Relaxed structures from a DFT study of these cases:
- a 2-atom Au cluster on TiN(111), with a full layer of NH in the places of the next N
- a single Au adatom on TiN(111), with a full layer of NH in the places of the next N
- a 3-atom Au cluster on TiN(111), with a full layer of NH in the places of the next N
- a 4-atom Au cluster on TiN(111), with a full layer of NH in the places of the next N
- a 5-atom Au cluster on TiN(111), with a full layer of NH in the places of the next N
- a 6-atom Au cluster on TiN(111), with a full layer of NH in the places of the next N

They can include metastable forms and reference structures, such as a clean host or a free molecule. Learned potentials proposed many of the starting structures, and made any amorphous part.

A slab (Au6H12N48O12Ti48), relaxed in RPBE with the first 48 atoms held:
126
Lattice="10.3475 0 0 -5.1737 8.9612 0 0 0 28.9" pbc="T T F"
O 1.725 0 2
O 6.898 0 2
O -0.862 1.494 2
O 4.311 1.494 2
O 1.725 2.987 2
O 6.898 2.987 2
O -0.862 4.481 2
O 4.311 4.481 2
O -3.449 5.974 2
O 1.725 5.974 2
O -0.862 7.468 2
O 4.311 7.468 2
Ti 3.449 0 2.95
Ti 8.623 0 2.95
Ti 0.862 1.494 2.95
Ti 6.036 1.494 2.95
Ti -1.725 2.987 2.95
Ti 3.449 2.987 2.95
Ti 0.862 4.481 2.95
Ti 6.036 4.481 2.95
Ti -1.725 5.974 2.95
Ti 3.449 5.974 2.95
Ti -4.312 7.468 2.95
Ti 0.862 7.468 2.95
N 0 0 4.17
N 5.174 0 4.17
N 2.587 1.494 4.17
N 7.761 1.494 4.17
N 0 2.987 4.17
N 5.174 2.987 4.17
N -2.587 4.481 4.17
N 2.587 4.481 4.17
N 0 5.974 4.17
N 5.174 5.974 4.17
N -2.587 7.468 4.17
N 2.587 7.468 4.17
Ti 1.725 0 5.389
Ti 6.898 0 5.389
Ti -0.862 1.494 5.389
Ti 4.311 1.494 5.389
Ti 1.725 2.987 5.389
Ti 6.898 2.987 5.389
Ti -0.862 4.481 5.389
Ti 4.311 4.481 5.389
Ti -3.449 5.974 5.389
Ti 1.725 5.974 5.389
Ti -0.862 7.468 5.389
Ti 4.311 7.468 5.389
N 3.45 0.001 6.637
N 0.863 1.492 6.638
N 6.036 1.496 6.637
N 3.448 2.991 6.642
N 8.622 2.984 6.639
N 0.863 4.478 6.639
N 6.033 4.483 6.642
N -1.725 5.973 6.636
N 3.449 5.976 6.642
N -4.31 7.467 6.641
N 0.864 7.467 6.639
N 3.45 8.959 6.641
Ti 0 0 7.884
Ti 5.177 0.006 7.874
Ti 2.586 1.494 7.875
Ti 7.754 1.491 7.883
Ti 0 2.981 7.879
Ti 5.175 2.982 7.876
Ti -2.586 4.481 7.874
Ti 2.586 4.488 7.891
Ti 0 5.97 7.875
Ti 5.165 5.977 7.891
Ti -2.575 7.465 7.88
Ti 2.588 7.466 7.889
N 1.728 0.001 9.117
N 6.9 0.001 9.119
N -0.862 1.493 9.119
N 4.314 1.495 9.12
N 1.726 2.986 9.12
N 6.896 2.985 9.12
N -0.864 4.479 9.119
N 4.299 4.498 9.135
N -3.447 5.972 9.116
N 1.732 5.972 9.128
N -0.86 7.465 9.114
N 4.304 7.463 9.136
Ti 0.827 7.452 10.311
Ti 3.451 0 10.362
Ti 8.648 0.01 10.36
Ti 0.873 1.494 10.383
Ti 6.04 1.483 10.386
Ti 3.452 2.992 10.37
Ti 8.624 2.978 10.368
Ti 0.854 4.482 10.367
Ti 6.037 4.475 10.364
Ti -1.73 5.965 10.386
Ti -4.305 7.471 10.362
Ti 3.429 5.997 10.457
N 0.021 0.007 11.46
N 2.595 1.492 11.467
N 7.761 1.489 11.472
N 0 2.984 11.466
N 5.176 2.984 11.464
N 2.578 4.464 11.474
N 7.759 4.476 11.465
N -0.008 5.971 11.46
N 5.204 5.966 11.453
N -2.583 7.467 11.463
N 0.011 8.95 11.474
N 2.603 7.493 11.596
H 1.912 8 12.173
H 5.084 0.002 12.491
H 2.598 1.491 12.487
H 7.783 1.499 12.493
H 0.001 2.991 12.487
H 5.169 2.999 12.485
H 2.558 4.441 12.497
H 7.753 4.463 12.486
H 0.033 5.992 12.48
H 5.24 5.968 12.477
H -2.598 7.474 12.484
H 5.155 8.926 12.48
Au 3.227 6.865 13.72
Au 3.236 5.165 15.785
Au 4.557 7.551 15.937
Au 3.376 3.493 17.862
Au 4.724 5.761 18.128
Au -4.393 8.111 18.139

A slab (Au6H12N48O12Ti48), relaxed in PBEsol with the first 48 atoms held:
126
Lattice="10.3475 0 0 -5.1737 8.9612 0 0 0 28.9" pbc="T T F"
O 1.725 0 2
O 6.898 0 2
O -0.862 1.494 2
O 4.311 1.494 2
O 1.725 2.987 2
O 6.898 2.987 2
O -0.862 4.481 2
O 4.311 4.481 2
O -3.449 5.974 2
O 1.725 5.974 2
O -0.862 7.468 2
O 4.311 7.468 2
Ti 3.449 0 2.95
Ti 8.623 0 2.95
Ti 0.862 1.494 2.95
Ti 6.036 1.494 2.95
Ti -1.725 2.987 2.95
Ti 3.449 2.987 2.95
Ti 0.862 4.481 2.95
Ti 6.036 4.481 2.95
Ti -1.725 5.974 2.95
Ti 3.449 5.974 2.95
Ti -4.312 7.468 2.95
Ti 0.862 7.468 2.95
N 0 0 4.17
N 5.174 0 4.17
N 2.587 1.494 4.17
N 7.761 1.494 4.17
N 0 2.987 4.17
N 5.174 2.987 4.17
N -2.587 4.481 4.17
N 2.587 4.481 4.17
N 0 5.974 4.17
N 5.174 5.974 4.17
N -2.587 7.468 4.17
N 2.587 7.468 4.17
Ti 1.725 0 5.389
Ti 6.898 0 5.389
Ti -0.862 1.494 5.389
Ti 4.311 1.494 5.389
Ti 1.725 2.987 5.389
Ti 6.898 2.987 5.389
Ti -0.862 4.481 5.389
Ti 4.311 4.481 5.389
Ti -3.449 5.974 5.389
Ti 1.725 5.974 5.389
Ti -0.862 7.468 5.389
Ti 4.311 7.468 5.389
N 3.451 0.002 6.589
N 0.862 1.492 6.592
N 6.036 1.494 6.589
N 3.446 2.993 6.594
N 8.624 2.983 6.59
N 0.862 4.478 6.594
N 6.033 4.484 6.591
N -1.722 5.973 6.589
N 3.446 5.977 6.597
N -4.309 7.468 6.592
N 0.865 7.466 6.594
N 3.45 8.957 6.594
Ti 5.177 0.004 7.795
Ti 2.587 1.492 7.794
Ti 7.757 1.489 7.8
Ti -0.002 2.98 7.803
Ti 5.174 2.986 7.787
Ti -2.584 4.48 7.783
Ti 2.583 4.488 7.813
Ti 0.003 5.97 7.801
Ti 5.165 5.978 7.804
Ti -2.574 7.47 7.793
Ti 2.585 7.465 7.817
Ti 5.173 8.959 7.807
N 1.73 0.003 9.01
N -0.86 1.493 9.015
N 4.311 1.492 9.006
N 1.724 2.985 9.014
N 6.899 2.983 9
N -0.863 4.477 9.01
N 4.297 4.502 9.023
N -3.444 5.972 8.992
N 1.731 5.975 9.032
N -0.862 7.466 9.008
N 4.302 7.464 9.029
N 1.725 8.96 9.015
Ti 8.652 0.028 10.223
Ti 6.035 1.481 10.232
Ti 3.457 2.986 10.225
Ti 8.623 2.984 10.23
Ti 0.86 4.487 10.245
Ti 6.038 4.463 10.21
Ti -1.736 5.958 10.236
Ti -4.304 7.472 10.216
Ti 0.818 7.45 10.197
Ti -1.729 8.951 10.235
Ti 0.875 1.498 10.256
Ti 3.441 5.995 10.314
N 0.017 0.004 11.296
N 2.598 1.492 11.303
N 7.756 1.494 11.304
N -0.001 2.986 11.302
N 5.176 2.983 11.278
N 2.578 4.455 11.305
N 7.753 4.473 11.29
N -0.016 5.968 11.3
N 5.229 5.962 11.261
N -2.589 7.461 11.293
N 0.005 8.956 11.314
N 2.561 7.531 11.446
H 1.944 8.169 11.989
H 5.073 0.071 12.336
H 2.644 1.503 12.328
H 7.725 1.578 12.328
H -0.025 3.005 12.326
H 5.196 2.977 12.316
H 2.642 4.372 12.338
H 7.697 4.477 12.329
H 5.421 5.92 12.281
H -0.041 6.002 12.327
H -2.595 7.374 12.328
H 5.17 8.859 12.318
Au 3.307 6.641 13.22
Au 4.09 4.472 14.469
Au 5.596 6.692 14.514
Au 5.318 2.143 14.626
Au 6.842 4.247 14.601
Au -2.139 6.466 14.613
